Relaxed structures: Na3ScF2Cl4

In Na3ScF2Cl4, every Na atom was replaced by Li, K or Ag. Each began in the structure of Na3ScF2Cl4, and the atoms and the lattice relaxed within its symmetry.

Li3ScF2Cl4 (I4/mmm), unstable to distortion according to a learned potential, relaxed in PBE (VASP):
{"group": "I4/mmm", "cell": {"a": 8.346, "c": 7.335}, "sites": [["Cl", "8i", 0, 0.305, 0], ["F", "4e", 0, 0, 0.2677], ["Li", "2b", 0, 0, 0.5], ["Li", "4d", 0, 0.5, 0.25], ["Sc", "2a", 0, 0, 0]]}

K3ScF2Cl4 (I4/mmm), unstable to distortion according to a learned potential, relaxed in PBE (VASP):
{"group": "I4/mmm", "cell": {"a": 9.11, "c": 8.977}, "sites": [["Cl", "8i", 0, 0.2806, 0], ["F", "4e", 0, 0, 0.2211], ["K", "2b", 0, 0, 0.5], ["K", "4d", 0, 0.5, 0.25], ["Sc", "2a", 0, 0, 0]]}

Ag3ScF2Cl4 (I4/mmm), unstable to distortion according to a learned potential, relaxed in PBE (VASP):
{"group": "I4/mmm", "cell": {"a": 8.448, "c": 8.118}, "sites": [["Ag", "2b", 0, 0, 0.5], ["Ag", "4d", 0, 0.5, 0.25], ["Cl", "8i", 0, 0.3008, 0], ["F", "4e", 0, 0, 0.2427], ["Sc", "2a", 0, 0, 0]]}

Ag3ScF2Cl4 (I4/mmm), held on the lattice of Na3ScF2Cl4, relaxed in r2SCAN (VASP):
{"group": "I4/mmm", "cell": {"a": 8.584, "c": 8.087}, "sites": [["Ag", "2b", 0, 0, 0.5], ["Ag", "4d", 0, 0.5, 0.25], ["Cl", "8i", 0, 0.2985, 0], ["F", "4e", 0, 0, 0.2426], ["Sc", "2a", 0, 0, 0]]}

Ag3ScF2Cl4 (I4/mmm), held on the lattice of Na3ScF2Cl4, relaxed in PBE (VASP):
{"group": "I4/mmm", "cell": {"a": 8.671, "c": 8.151}, "sites": [["Ag", "2b", 0, 0, 0.5], ["Ag", "4d", 0, 0.5, 0.25], ["Cl", "8i", 0, 0.2982, 0], ["F", "4e", 0, 0, 0.2418], ["Sc", "2a", 0, 0, 0]]}
